Relaxed point defects in CdZn4Te4Se (Imm2)

Each is one defect in a periodic cell, named by the atoms that it adds and removes. Nearby atoms may have rearranged, and its site needn't be the most stable one. Unless it was free, the lattice is the bulk crystal's, which may come from another functional.

Sb in place of one Zn atom (Cd5SbSe5Te20Zn19, charge -1), relaxed in r2SCAN+rVV10:
50
Lattice="-8.6075 0 6.0972 2.1519 10.7086 3.0486 -4.3038 0 -12.1944" pbc="T T T"
Te -4.287 1.896 -10.603
Zn -6.426 2.048 -9.099
Se -6.478 0.018 -7.714
Te -6.494 4.18 -7.485
Te -2.085 8.33 -7.262
Cd -8.535 0.025 -6.063
Zn -4.358 4.37 -5.977
Zn -8.601 4.324 -5.908
Zn -4.309 8.64 -5.922
Se -8.432 10.699 -4.666
Te -4.409 2.234 -4.462
Te -8.634 6.49 -4.41
Te -4.384 6.47 -4.428
Te -8.646 2.219 -4.345
Cd -10.626 10.115 -3.313
Cd -2.209 10.666 -3.095
Zn -2.31 2.336 -2.956
Zn -10.86 2.037 -2.905
Zn -6.484 2.1 -2.861
Zn -6.504 6.356 -2.882
Zn -2.243 6.535 -2.906
Zn -10.725 6.238 -2.765
Te -2.203 4.433 -1.355
Te -2.113 8.558 -1.358
Te -10.74 4.106 -1.265
Te -6.471 4.242 -1.316
Te -6.469 8.487 -1.34
Se -2.217 0.788 -1.158
Cd -8.656 0.051 -0.005
Cd -4.462 0.103 -0.039
Zn -4.264 8.643 0.06
Zn -0.073 4.087 0.167
Zn -8.593 4.305 0.244
Zn -4.313 4.391 0.193
Zn -8.53 8.589 0.27
Sb 0.505 8.932 0.941
Se -4.397 10.703 1.432
Se -8.622 10.692 1.496
Te -4.372 2.274 1.746
Te -4.326 6.532 1.715
Te -8.644 2.193 1.793
Te 0.052 6.12 1.823
Te -8.603 6.439 1.77
Zn -2.164 6.319 3.201
Zn -6.47 2.104 3.281
Zn -6.466 6.321 3.262
Te -2.057 8.519 4.644
Te -6.339 8.514 4.74
Te -6.479 4.219 4.818
Zn -4.159 8.639 6.199

Sb in place of one Zn atom (Cd5SbSe5Te20Zn19, charge -3), loosely relaxed in r2SCAN+rVV10:
50
Lattice="-8.6075 0 6.0972 2.1519 10.7086 3.0486 -4.3038 0 -12.1944" pbc="T T T"
Te -4.298 2.066 -10.491
Zn -6.44 1.99 -9.028
Te -2.108 8.325 -7.39
Te -6.584 4.037 -7.335
Cd -4.396 0.062 -6.266
Zn -4.365 4.305 -5.98
Zn -4.346 8.539 -6.011
Zn -8.754 4.244 -5.898
Se -4.42 10.61 -4.677
Te -4.327 2.201 -4.445
Te -4.315 6.422 -4.417
Te -8.666 2.1 -4.315
Te -8.726 6.352 -4.296
Zn -2.131 2.611 -3.045
Cd -6.517 10.629 -3.038
Zn -6.443 2.006 -2.907
Zn -6.492 6.305 -2.926
Zn -2.159 6.37 -2.893
Zn -10.849 1.912 -2.824
Zn -10.989 6.024 -2.836
Se -2.094 0.567 -1.829
Te -2.204 8.601 -1.483
Te -6.385 4.171 -1.385
Te -1.969 4.411 -1.266
Te -6.446 8.406 -1.319
Te -10.686 4 -1.175
Zn 0.028 9.274 -0.264
Zn -4.179 4.268 0.088
Zn -8.478 4.265 0.197
Zn -8.617 8.512 0.205
Zn -4.259 8.535 0.179
Se -4.216 10.637 1.449
Se -8.566 10.565 1.543
Te -4.238 2.032 1.567
Te -8.483 2.168 1.706
Sb -0.01 5.367 1.666
Te -8.545 6.389 1.738
Te -4.247 6.377 1.707
Te -0.101 8.134 1.943
Cd -1.947 10.387 2.895
Cd 1.989 10.553 2.969
Cd -6.35 10.688 3.013
Zn -6.296 2.053 3.22
Zn -1.998 6.069 3.188
Zn -6.371 6.181 3.262
Te -6.401 8.452 4.678
Te -6.553 4.096 4.797
Te -2.295 8.294 4.87
Zn -4.373 8.525 6.404
Se -4.349 10.65 7.605

Sb in place of one Zn atom (Cd5SbSe5Te20Zn19, charge -2, atomic moments summing to 0.5 μB), relaxed in r2SCAN+rVV10:
50
Lattice="-8.6075 0 6.0972 2.1519 10.7086 3.0486 -4.3038 0 -12.1944" pbc="T T T"
Te -4.259 1.995 -10.527
Zn -6.467 2.025 -9.086
Te -6.497 4.156 -7.478
Te -2.063 8.343 -7.273
Zn -4.347 4.342 -5.988
Zn -8.609 4.308 -5.902
Zn -4.306 8.604 -5.939
Se -4.308 10.689 -4.656
Se -8.545 10.664 -4.634
Te -4.361 2.222 -4.461
Te -8.608 2.167 -4.368
Te -8.627 6.445 -4.367
Te -4.331 6.449 -4.428
Cd -10.743 10.34 -3.184
Cd -6.43 10.682 -3.07
Cd -2.157 10.666 -3.116
Zn -2.209 2.459 -3.032
Zn -10.789 2.027 -2.874
Zn -6.446 2.049 -2.867
Zn -6.46 6.323 -2.888
Zn -2.169 6.646 -2.943
Zn -10.758 6.252 -2.785
Te -2.142 4.563 -1.391
Te -6.427 8.457 -1.357
Te -10.716 4.121 -1.272
Te -6.41 4.201 -1.335
Te -2.011 8.608 -1.324
Se -2.221 1.255 -1.01
Zn -4.207 8.604 0.042
Zn -0.032 4.17 0.167
Zn -8.545 4.291 0.21
Zn -4.239 4.296 0.195
Zn -8.505 8.555 0.257
Sb 0.066 9.28 1.413
Se -4.368 10.658 1.43
Se -8.552 10.666 1.496
Te -4.38 2.128 1.706
Te -8.594 2.159 1.721
Te -4.253 6.472 1.682
Te 0.061 6.226 1.77
Te -8.526 6.413 1.755
Cd -2.176 10.519 2.878
Cd -6.434 10.574 3.111
Zn -2.105 6.304 3.212
Zn -6.447 2.072 3.273
Zn -6.35 6.38 3.267
Te -6.449 4.203 4.784
Te -6.535 8.424 4.839
Te -2.16 8.427 4.784
Zn -4.348 8.594 6.22

Sb in place of one Zn atom (Cd10SbSe10Te40Zn39, charge +1), relaxed in r2SCAN+rVV10:
100
Lattice="2.1519 -10.7086 9.1458 8.6075 0 -12.1944 6.4557 10.7086 9.1458" pbc="T T T"
Se 6.453 -0.031 -7.647
Te 10.762 4.216 -7.399
Cd 8.61 -0.004 -6.095
Zn 8.575 -4.286 -5.967
Te 8.602 -2.221 -4.364
Te 8.612 2.202 -4.375
Te 12.923 6.47 -4.359
Sb 10.744 -6.318 -2.857
Zn 6.441 -2.086 -2.866
Zn 10.758 -1.997 -2.894
Zn 6.463 2.061 -2.866
Zn 10.768 2.108 -2.874
Zn 10.762 6.362 -2.858
Se 2.176 -0.026 -1.571
Se 6.46 -0.011 -1.57
Se 10.746 0.043 -1.577
Te 6.447 -4.227 -1.313
Te 6.503 4.218 -1.334
Te 10.771 4.241 -1.327
Te 15.067 8.473 -1.322
Te 10.766 -8.702 -1.199
Te 10.77 -3.94 -1.067
Cd 4.324 -0.019 -0.009
Cd 8.604 0.01 -0.013
Cd 12.901 -0.037 -0.041
Zn 12.896 8.633 0.148
Zn 8.523 -8.651 0.248
Zn 4.291 -4.359 0.211
Zn 12.923 4.348 0.176
Zn 8.635 4.356 0.196
Zn 8.52 -4.317 0.285
Zn 13.017 -4.332 0.288
Te 4.305 -6.493 1.727
Te 8.604 -6.483 1.736
Te 4.307 -2.214 1.728
Te 4.321 2.192 1.722
Te 8.599 2.215 1.717
Te 12.866 2.181 1.672
Te 8.606 6.485 1.723
Te 12.883 6.493 1.692
Te 8.594 -2.159 1.759
Te 12.946 -2.181 1.772
Cd 10.744 10.661 3.029
Zn 15.023 1.966 3.12
Zn 6.442 -6.362 3.244
Zn 2.158 -2.087 3.224
Zn 10.765 -2.072 3.245
Zn 6.442 -2.044 3.243
Zn 6.472 2.072 3.246
Zn 10.74 2.069 3.22
Zn 10.752 6.354 3.235
Zn 10.754 -6.364 3.254
Zn 15.097 -2.085 3.262
Zn 2.245 2.057 3.296
Zn 6.47 6.35 3.251
Se 10.751 0.007 4.531
Se 15.06 -0.002 4.547
Se 2.167 -0.029 4.56
Se 6.448 0.01 4.556
Te 14.783 4.185 4.581
Te 6.493 -8.532 4.729
Te 6.48 -4.214 4.748
Te 2.15 -4.239 4.772
Te 10.764 -4.229 4.771
Te 6.439 4.223 4.776
Te 10.705 4.221 4.765
Te 10.76 8.478 4.775
Cd 4.316 -0.004 6.12
Cd 8.609 -0.004 6.095
Cd 12.891 -0.004 6.084
Zn 4.331 -8.742 6.182
Zn 4.328 -4.304 6.23
Zn 8.613 -4.351 6.293
Zn 4.311 4.337 6.312
Zn 8.575 4.348 6.302
Zn 12.797 4.345 6.33
Zn 8.611 8.603 6.274
Te 4.556 -6.532 7.654
Te 4.307 -2.23 7.832
Te 8.603 -2.214 7.815
Te 12.898 -2.204 7.806
Te 4.318 2.204 7.835
Te 8.607 2.205 7.818
Te 12.896 2.199 7.826
Te 8.611 6.473 7.831
Cd 6.471 10.609 9.077
Zn 6.465 -2.079 9.325
Zn 10.751 -2.085 9.316
Zn 6.473 2.061 9.329
Zn 10.736 2.065 9.337
Zn 6.468 6.33 9.341
Zn 6.565 -6.366 9.382
Se 6.458 -0.014 10.629
Se 10.755 -0.014 10.623
Te 6.472 -4.227 10.874
Te 6.47 4.206 10.875
Cd 8.609 -0.026 12.177
Zn 8.613 4.338 12.384
Te 8.615 -2.214 13.922
Te 8.606 2.191 13.906

Sb in place of one Zn atom (Cd10SbSe10Te40Zn39, atomic moments summing to 0.5 μB), relaxed in r2SCAN+rVV10:
100
Lattice="2.1519 -10.7086 9.1458 8.6075 0 -12.1944 6.4557 10.7086 9.1458" pbc="T T T"
Se 6.476 -0.003 -7.677
Te 10.761 4.196 -7.385
Cd 8.601 -0.018 -6.087
Zn 8.54 -4.338 -5.956
Te 8.607 -2.242 -4.355
Te 8.606 2.207 -4.371
Te 12.921 6.468 -4.353
Sb 10.743 -5.602 -3.377
Cd 10.771 -10.579 -2.956
Zn 6.449 -2.087 -2.868
Zn 6.462 2.058 -2.854
Zn 10.763 2.13 -2.873
Zn 10.758 6.376 -2.859
Zn 10.75 -2.017 -2.832
Se 6.444 -0.016 -1.553
Se 10.735 0.074 -1.577
Se 2.137 -0.044 -1.534
Te 10.772 -8.319 -1.358
Te 6.445 -4.229 -1.305
Te 6.503 4.216 -1.316
Te 10.772 4.257 -1.32
Te 15.065 8.532 -1.334
Te 10.767 -3.899 -0.973
Cd 4.297 -0.005 0.005
Cd 8.599 0.011 -0.009
Cd 12.889 -0.047 -0.05
Zn 8.686 -8.641 0.15
Zn 12.897 8.661 0.133
Zn 4.293 -4.36 0.222
Zn 8.637 4.354 0.206
Zn 12.918 4.353 0.192
Zn 8.513 -4.324 0.311
Zn 13.006 -4.338 0.335
Te 4.297 -6.495 1.746
Te 8.596 -6.5 1.739
Te 4.288 -2.212 1.742
Te 8.587 2.212 1.729
Te 12.86 2.17 1.664
Te 8.603 6.486 1.734
Te 12.865 6.521 1.671
Te 12.96 -2.162 1.796
Te 8.574 -2.147 1.776
Te 4.296 2.176 1.766
Cd 10.785 10.662 3.005
Zn 15.017 1.939 3.124
Zn 10.748 -6.356 3.249
Zn 2.128 -2.086 3.249
Zn 10.757 -2.069 3.238
Zn 2.081 2.056 3.221
Zn 10.74 2.07 3.223
Zn 10.759 6.356 3.241
Zn 6.451 -6.369 3.251
Zn 15.1 -2.065 3.297
Zn 6.424 -2.032 3.256
Zn 6.454 2.072 3.258
Zn 6.46 6.362 3.254
Se 10.746 0.009 4.538
Se 2.144 -0.012 4.553
Se 6.432 0.016 4.585
Se 15.095 0 4.584
Te 14.706 4.139 4.56
Te 6.495 -8.546 4.73
Te 6.485 -4.209 4.743
Te 2.145 -4.244 4.802
Te 10.758 -4.224 4.775
Te 6.436 4.23 4.784
Te 10.698 4.222 4.775
Te 10.752 8.487 4.78
Cd 4.273 -0.017 6.129
Cd 8.603 -0.007 6.105
Cd 12.902 0.025 6.074
Zn 4.342 -8.789 6.198
Zn 4.349 -4.368 6.254
Zn 8.608 -4.36 6.296
Zn 4.303 4.333 6.316
Zn 8.571 4.345 6.31
Zn 8.608 8.604 6.298
Zn 12.792 4.32 6.356
Te 4.633 -6.587 7.645
Te 4.284 -2.251 7.838
Te 8.595 -2.221 7.824
Te 12.888 -2.185 7.797
Te 4.32 2.2 7.846
Te 8.616 2.202 7.837
Te 8.603 6.466 7.847
Te 12.917 2.19 7.858
Zn 6.441 -2.082 9.319
Zn 10.749 -2.084 9.319
Zn 6.474 2.07 9.345
Zn 6.571 -6.389 9.429
Zn 10.76 2.063 9.352
Zn 6.45 6.375 9.371
Se 6.458 -0.016 10.636
Se 10.756 -0.02 10.638
Te 6.453 -4.222 10.888
Te 6.463 4.226 10.883
Cd 8.609 -0.028 12.19
Zn 8.602 4.347 12.401
Te 8.61 -2.214 13.938
Te 8.609 2.189 13.917

Sb in place of one Zn atom (Cd10SbSe10Te40Zn39, charge +2, atomic moments summing to 0.7 μB), relaxed in r2SCAN+rVV10:
100
Lattice="2.1519 -10.7086 9.1458 8.6075 0 -12.1944 6.4557 10.7086 9.1458" pbc="T T T"
Se 6.471 -0.01 -7.658
Te 10.76 4.215 -7.391
Cd 8.611 0.005 -6.088
Zn 8.585 -4.273 -5.967
Te 8.601 -2.213 -4.363
Te 8.615 2.201 -4.358
Te 12.916 6.473 -4.364
Sb 10.756 -6.324 -2.88
Zn 6.435 -2.078 -2.864
Zn 10.773 -1.984 -2.93
Zn 6.469 2.062 -2.852
Zn 10.772 2.086 -2.86
Zn 10.764 6.352 -2.855
Se 2.181 -0.027 -1.567
Se 6.463 -0.011 -1.563
Se 10.761 0.015 -1.554
Te 10.761 -8.663 -1.253
Te 6.443 -4.219 -1.307
Te 6.484 4.221 -1.329
Te 10.765 4.227 -1.323
Te 15.067 8.486 -1.315
Te 10.768 -4.019 -1.128
Cd 4.33 -0.026 -0.004
Cd 8.604 0.014 -0.006
Cd 12.924 -0.001 -0.023
Zn 8.507 -8.631 0.247
Zn 4.285 -4.357 0.215
Zn 8.629 4.355 0.203
Zn 12.921 4.351 0.172
Zn 12.9 8.639 0.158
Zn 8.508 -4.331 0.289
Zn 13.025 -4.347 0.288
Te 4.312 -6.495 1.724
Te 8.613 -6.485 1.747
Te 4.306 -2.215 1.732
Te 8.606 -2.173 1.747
Te 12.917 -2.182 1.742
Te 4.325 2.178 1.732
Te 8.606 2.213 1.723
Te 12.892 2.208 1.708
Te 8.605 6.485 1.725
Te 12.889 6.489 1.702
Cd 10.758 10.688 3.026
Zn 15.06 1.942 3.132
Zn 6.444 -6.362 3.246
Zn 2.161 -2.078 3.223
Zn 6.444 -2.056 3.24
Zn 10.763 -2.075 3.249
Zn 15.076 -2.1 3.235
Zn 10.746 2.065 3.226
Zn 10.747 6.367 3.237
Zn 10.759 -6.368 3.276
Zn 2.25 2.072 3.3
Zn 6.479 2.068 3.252
Zn 6.475 6.349 3.257
Se 2.149 -0.015 4.547
Se 6.453 -0.001 4.548
Se 10.753 0.002 4.532
Se 15.044 -0.025 4.542
Te 14.835 4.187 4.629
Te 6.488 -8.514 4.755
Te 2.151 -4.235 4.766
Te 6.481 -4.223 4.758
Te 10.764 -4.227 4.778
Te 6.446 4.219 4.778
Te 10.725 4.225 4.759
Te 10.763 8.496 4.767
Cd 4.31 0.009 6.1
Cd 8.607 -0.001 6.094
Cd 12.882 -0.025 6.092
Zn 4.315 -8.761 6.178
Zn 4.32 -4.279 6.225
Zn 8.615 -4.344 6.301
Zn 4.317 4.335 6.317
Zn 8.584 4.349 6.304
Zn 8.612 8.606 6.266
Zn 12.78 4.343 6.37
Te 4.526 -6.524 7.684
Te 4.322 -2.213 7.824
Te 8.608 -2.209 7.82
Te 12.906 -2.218 7.818
Te 4.312 2.199 7.835
Te 8.608 2.206 7.818
Te 12.889 2.184 7.825
Te 8.611 6.48 7.827
Cd 6.464 10.58 9.049
Zn 6.477 -2.061 9.333
Zn 10.756 -2.085 9.32
Zn 6.471 2.069 9.325
Zn 10.731 2.058 9.34
Zn 6.463 6.344 9.332
Zn 6.576 -6.371 9.427
Se 6.463 0.001 10.634
Se 10.764 -0.013 10.628
Te 6.474 -4.215 10.88
Te 6.465 4.218 10.867
Cd 8.616 -0.033 12.173
Zn 8.616 4.346 12.367
Te 8.61 -2.215 13.924
Te 8.611 2.195 13.893

Sb in place of one Zn atom (Cd5SbSe5Te20Zn19, charge +3), relaxed in HSE06:
50
Lattice="-8.6075 0 6.0972 2.1519 10.7086 3.0486 -4.3038 0 -12.1944" pbc="T T T"
Te -4.295 2.097 -10.431
Zn -6.571 2.076 -8.887
Te -6.449 4.206 -7.388
Te -2.168 8.514 -7.421
Cd -4.298 0.02 -6.065
Zn -4.283 4.35 -5.867
Zn -4.304 8.629 -5.898
Zn -8.51 4.354 -5.768
Se -8.559 10.678 -4.596
Se -4.258 10.707 -4.607
Te -8.577 2.173 -4.383
Te -8.571 6.52 -4.372
Te -4.312 6.481 -4.371
Te -4.301 2.224 -4.336
Cd -6.402 10.678 -3.059
Zn -2.114 1.906 -2.961
Zn -2.143 6.485 -2.929
Zn -10.616 2.102 -2.791
Zn -6.452 2.055 -2.846
Zn -10.617 6.349 -2.785
Zn -6.435 6.378 -2.834
Se -10.809 0.008 -1.573
Te -6.452 4.223 -1.352
Te -2.271 4.206 -1.422
Te -10.755 4.232 -1.3
Te -6.45 8.504 -1.326
Te -2.183 8.509 -1.306
Cd -8.646 0.003 -0.049
Zn -0.004 8.713 0.068
Sb -0.011 4.339 0.173
Zn -8.58 4.367 0.181
Zn -8.593 8.657 0.15
Zn -4.335 8.667 0.187
Zn -4.425 4.364 0.272
Se -4.326 10.708 1.51
Se -0.027 10.666 1.528
Te -8.605 2.206 1.683
Te -4.316 2.206 1.722
Te -8.612 6.497 1.69
Te -4.316 6.5 1.731
Te 0.005 6.554 1.816
Cd -2.211 10.696 3.047
Zn -6.494 1.927 3.144
Zn -6.494 6.488 3.187
Zn -2.276 6.331 3.331
Te -6.344 4.222 4.697
Te -6.438 8.536 4.771
Te -2.117 8.497 4.761
Zn -4.279 8.635 6.247
Cd -6.43 10.586 9.031

Sb in place of one Zn atom (Cd5SbSe5Te20Zn19, charge +2, atomic moments summing to 0.7 μB), relaxed in HSE06:
50
Lattice="-8.6075 0 6.0972 2.1519 10.7086 3.0486 -4.3038 0 -12.1944" pbc="T T T"
Te -4.294 2.066 -10.404
Zn -6.541 2.07 -8.902
Te -6.427 4.216 -7.405
Te -2.147 8.521 -7.397
Cd -4.31 0 -6.096
Zn -4.28 4.351 -5.875
Zn -4.316 8.634 -5.919
Zn -8.509 4.349 -5.814
Se -8.58 10.688 -4.592
Se -4.295 10.698 -4.602
Te -8.589 2.183 -4.381
Te -4.325 2.199 -4.377
Te -8.586 6.499 -4.367
Te -4.317 6.491 -4.383
Zn -2.15 1.956 -2.964
Cd -6.43 10.683 -3.044
Zn -6.456 2.06 -2.853
Zn -2.156 6.453 -2.918
Zn -10.652 2.084 -2.804
Zn -10.646 6.362 -2.776
Zn -6.442 6.372 -2.841
Se -10.775 0.002 -1.544
Te -2.339 4.2 -1.467
Te -10.754 4.224 -1.304
Te -6.474 4.223 -1.346
Te -6.454 8.499 -1.32
Te -2.164 8.505 -1.317
Zn -0.002 8.695 0.109
Zn -8.594 4.359 0.191
Zn -4.409 4.359 0.241
Sb 0.001 4.372 0.17
Zn -8.586 8.652 0.184
Zn -4.318 8.661 0.174
Se -4.32 10.705 1.503
Se -0.018 10.696 1.51
Te -8.602 2.204 1.702
Te -4.295 2.197 1.702
Te -8.604 6.488 1.712
Te -4.296 6.497 1.712
Te 0.01 6.654 1.893
Cd -6.468 10.704 3.032
Cd -2.189 10.694 3.033
Zn -6.462 1.953 3.149
Zn -6.459 6.442 3.194
Zn -2.251 6.358 3.322
Te -6.261 4.197 4.648
Te -6.445 8.509 4.776
Te -2.155 8.516 4.775
Zn -4.299 8.632 6.276
Cd -6.446 10.606 9.059

Sb in place of one Zn atom (Cd5SbSe5Te20Zn19, charge +1), relaxed in HSE06:
50
Lattice="-8.6075 0 6.0972 2.1519 10.7086 3.0486 -4.3038 0 -12.1944" pbc="T T T"
Te -4.304 2.02 -10.371
Zn -6.534 2.062 -8.917
Te -6.425 4.227 -7.432
Te -2.138 8.525 -7.379
Zn -4.344 8.633 -5.956
Zn -4.297 4.349 -5.891
Zn -8.522 4.351 -5.86
Se -4.345 10.681 -4.609
Te -8.613 2.193 -4.387
Te -4.366 2.17 -4.43
Te -8.603 6.484 -4.365
Te -4.335 6.499 -4.405
Cd -2.186 10.682 -3.094
Zn -2.203 1.998 -2.985
Cd -6.47 10.684 -3.038
Zn -6.472 2.061 -2.871
Zn -6.453 6.364 -2.851
Zn -2.176 6.432 -2.929
Zn -10.688 2.06 -2.812
Zn -10.672 6.372 -2.766
Se -2.177 0.019 -1.567
Te -2.405 4.204 -1.53
Te -6.508 4.217 -1.35
Te -10.767 4.213 -1.312
Te -6.461 8.492 -1.32
Te -2.153 8.503 -1.336
Zn -0.003 8.686 0.138
Zn -8.62 4.348 0.193
Zn -4.407 4.353 0.195
Sb -0.022 4.388 0.174
Zn -8.587 8.652 0.205
Zn -4.305 8.653 0.155
Se -8.597 10.701 1.532
Se -4.324 10.703 1.487
Te -8.611 2.203 1.715
Te -4.293 2.193 1.674
Te -8.604 6.48 1.715
Te -4.287 6.493 1.683
Te 0.02 6.734 1.942
Cd -2.18 10.694 3.011
Cd -6.445 10.698 3.062
Zn -6.444 1.982 3.151
Zn -6.436 6.409 3.186
Zn -2.228 6.382 3.297
Te -6.233 4.191 4.617
Te -6.454 8.487 4.775
Te -2.205 8.532 4.775
Zn -4.325 8.632 6.298
Se -4.309 10.699 7.602
Cd -6.478 10.621 9.078

Sb in place of one Zn atom (Cd5SbSe5Te20Zn19, atomic moments summing to 0.5 μB), relaxed in HSE06:
50
Lattice="-8.6075 0 6.0972 2.1519 10.7086 3.0486 -4.3038 0 -12.1944" pbc="T T T"
Cd -4.326 0.106 -12.089
Te -4.302 2.385 -10.528
Zn -6.38 2.055 -9.002
Te -6.436 4.189 -7.409
Te -2.122 8.55 -7.371
Zn -4.344 8.636 -5.966
Zn -4.301 4.34 -5.892
Zn -8.515 4.293 -5.817
Se -4.339 10.691 -4.628
Se -8.651 10.659 -4.539
Te -4.374 2.137 -4.439
Te -4.348 6.503 -4.419
Te -8.64 2.151 -4.337
Te -8.615 6.452 -4.348
Cd -2.194 10.638 -3.101
Cd -6.461 10.691 -3.053
Zn -2.203 1.953 -2.998
Zn -10.849 2.037 -2.885
Zn -6.476 2.036 -2.861
Zn -2.205 6.363 -2.913
Zn -6.452 6.353 -2.845
Zn -10.669 6.364 -2.719
Se -2.126 0.026 -1.533
Te -2.489 4.134 -1.549
Te -10.768 4.179 -1.298
Te -6.513 4.201 -1.339
Te -6.462 8.487 -1.316
Te -2.118 8.465 -1.325
Sb -0.025 5.097 -0.365
Zn -4.286 8.634 0.137
Zn -8.63 4.323 0.201
Zn -4.421 4.299 0.236
Zn -8.591 8.63 0.236
Zn 0.012 8.664 0.229
Se -8.601 10.699 1.531
Se -4.318 10.673 1.497
Te -4.272 2.146 1.708
Te -8.594 2.171 1.722
Te -8.599 6.443 1.745
Te -4.264 6.478 1.672
Te 0.012 6.745 2.043
Cd -2.152 10.685 3
Cd -6.451 10.662 3.069
Zn -6.427 1.903 3.172
Zn -6.396 6.324 3.197
Zn -2.243 6.354 3.343
Te -6.159 4.113 4.606
Te -6.472 8.438 4.783
Te -2.232 8.532 4.793
Zn -4.355 8.615 6.325

Sb in place of one Zn atom (Cd5SbSe5Te20Zn19, charge -1), relaxed in HSE06:
50
Lattice="-8.6075 0 6.0972 2.1519 10.7086 3.0486 -4.3038 0 -12.1944" pbc="T T T"
Te -4.261 1.885 -10.361
Cd -2.276 10.446 -9.158
Zn -6.488 2.054 -8.987
Te -6.366 4.267 -7.541
Te -2.11 8.3 -7.425
Cd -4.367 0.007 -6.165
Cd -8.652 0 -6.068
Zn -8.442 4.374 -5.963
Zn -4.257 8.664 -6.008
Zn -4.303 4.393 -5.924
Se -4.384 10.703 -4.615
Te -4.379 2.209 -4.455
Te -8.645 2.239 -4.38
Te -8.528 6.478 -4.397
Te -4.338 6.525 -4.413
Zn -10.757 5.512 -3.471
Zn -6.488 2.076 -2.897
Zn -2.255 2.2 -2.918
Zn -2.208 6.292 -2.889
Zn -6.423 6.381 -2.827
Zn -10.731 1.968 -2.742
Se -6.455 0.011 -1.556
Se -2.196 0.123 -1.622
Te -2.128 4.233 -1.365
Te -2.229 8.503 -1.412
Te -10.718 4.15 -1.261
Te -6.457 4.22 -1.345
Te -6.498 8.514 -1.295
Cd -4.289 0.006 -0.023
Zn -4.257 4.356 0.089
Zn -0.123 8.757 0.09
Zn -8.547 4.361 0.219
Zn -8.689 8.665 0.207
Zn -4.322 8.659 0.16
Sb 0.541 4.557 0.82
Se -8.549 10.639 1.624
Te -8.622 2.217 1.74
Te -4.314 2.233 1.685
Te -8.619 6.488 1.737
Te -4.334 6.486 1.668
Te -0.003 7.211 2.163
Cd -6.38 10.693 3.126
Zn -6.464 2.015 3.195
Zn -6.462 6.386 3.211
Zn -2.248 6.486 3.236
Se -6.524 0.018 4.61
Te -6.254 4.204 4.673
Te -6.486 8.477 4.814
Te -2.239 8.581 4.835
Zn -4.358 8.679 6.344

Sb in place of one Zn atom (Cd5SbSe5Te20Zn19, charge -2, atomic moments summing to 0.5 μB), relaxed in HSE06:
50
Lattice="-8.6075 0 6.0972 2.1519 10.7086 3.0486 -4.3038 0 -12.1944" pbc="T T T"
Te -4.263 1.928 -10.445
Zn -6.428 2.017 -9.012
Te -6.452 4.195 -7.485
Te -2.107 8.282 -7.43
Cd -4.359 0.036 -6.241
Zn -8.635 4.317 -5.997
Zn -4.32 4.332 -5.955
Zn -4.325 8.596 -6.024
Se -4.392 10.651 -4.644
Te -4.327 2.191 -4.451
Te -8.62 2.185 -4.379
Te -8.639 6.414 -4.379
Te -4.32 6.461 -4.42
Zn -10.902 5.953 -3.084
Zn -2.163 2.372 -2.954
Cd -6.503 10.672 -3.033
Zn -6.45 2.034 -2.911
Zn -6.469 6.326 -2.898
Zn -2.165 6.297 -2.9
Zn -10.764 1.953 -2.823
Se -2.16 0.298 -1.692
Te -2.242 8.544 -1.485
Te -6.418 4.185 -1.372
Te -1.986 4.309 -1.288
Te -6.473 8.454 -1.33
Te -10.689 4.075 -1.226
Zn -0.078 9.001 -0.132
Zn -4.2 4.297 0.062
Zn -8.513 4.287 0.22
Zn -8.638 8.57 0.2
Zn -4.299 8.605 0.156
Sb 0.068 4.954 1.51
Se -4.242 10.674 1.472
Se -8.538 10.608 1.557
Te -8.534 2.161 1.73
Te -4.272 2.167 1.661
Te -8.553 6.426 1.738
Te -4.309 6.423 1.654
Te -0.097 7.772 2.114
Zn -2.07 6.225 2.996
Cd 2.038 10.481 3.004
Cd -2.062 10.589 3.036
Cd -6.354 10.674 3.057
Zn -6.378 2.112 3.263
Zn -6.405 6.231 3.283
Se -6.503 0.005 4.586
Te -6.433 8.463 4.744
Te -2.277 8.416 4.816
Te -6.553 4.173 4.858
Zn -4.342 8.635 6.374

Sb in place of one Zn atom (Cd5SbSe5Te20Zn19, charge -3), relaxed in HSE06:
50
Lattice="-8.6075 0 6.0972 2.1519 10.7086 3.0486 -4.3038 0 -12.1944" pbc="T T T"
Te -4.302 2.1 -10.513
Zn -6.438 1.999 -9.047
Te -2.121 8.329 -7.411
Te -6.589 4.02 -7.326
Cd -4.398 0.062 -6.26
Zn -4.367 4.303 -5.979
Zn -4.347 8.558 -6.011
Zn -8.769 4.231 -5.893
Se -4.421 10.628 -4.664
Te -4.321 2.196 -4.443
Te -4.315 6.431 -4.426
Te -8.666 2.092 -4.313
Te -8.729 6.35 -4.302
Zn -2.128 2.604 -3.028
Cd -6.522 10.63 -3.034
Zn -6.441 2.01 -2.909
Zn -6.491 6.299 -2.934
Zn -2.161 6.362 -2.89
Zn -10.864 1.91 -2.84
Zn -10.985 6.014 -2.829
Se -2.095 0.545 -1.812
Te -2.207 8.601 -1.49
Te -6.382 4.171 -1.384
Te -6.45 8.404 -1.325
Te -10.688 3.989 -1.176
Te -1.935 4.415 -1.247
Zn 0.025 9.255 -0.261
Zn -4.164 4.259 0.086
Zn -8.476 4.26 0.197
Zn -8.624 8.515 0.2
Zn -4.26 8.539 0.171
Se -8.568 10.57 1.548
Se -4.215 10.637 1.452
Te -4.248 2.03 1.566
Te -8.487 2.159 1.711
Sb -0.007 5.389 1.668
Te -8.548 6.385 1.736
Te -4.244 6.377 1.702
Te -0.075 8.141 1.972
Cd -1.952 10.387 2.895
Cd 1.999 10.571 2.982
Cd -6.344 10.69 3.012
Zn -6.299 2.069 3.232
Zn -2.003 6.043 3.194
Zn -6.374 6.178 3.26
Te -6.39 8.455 4.667
Te -6.589 4.109 4.818
Te -2.281 8.284 4.836
Zn -4.362 8.528 6.389
Se -4.349 10.651 7.607
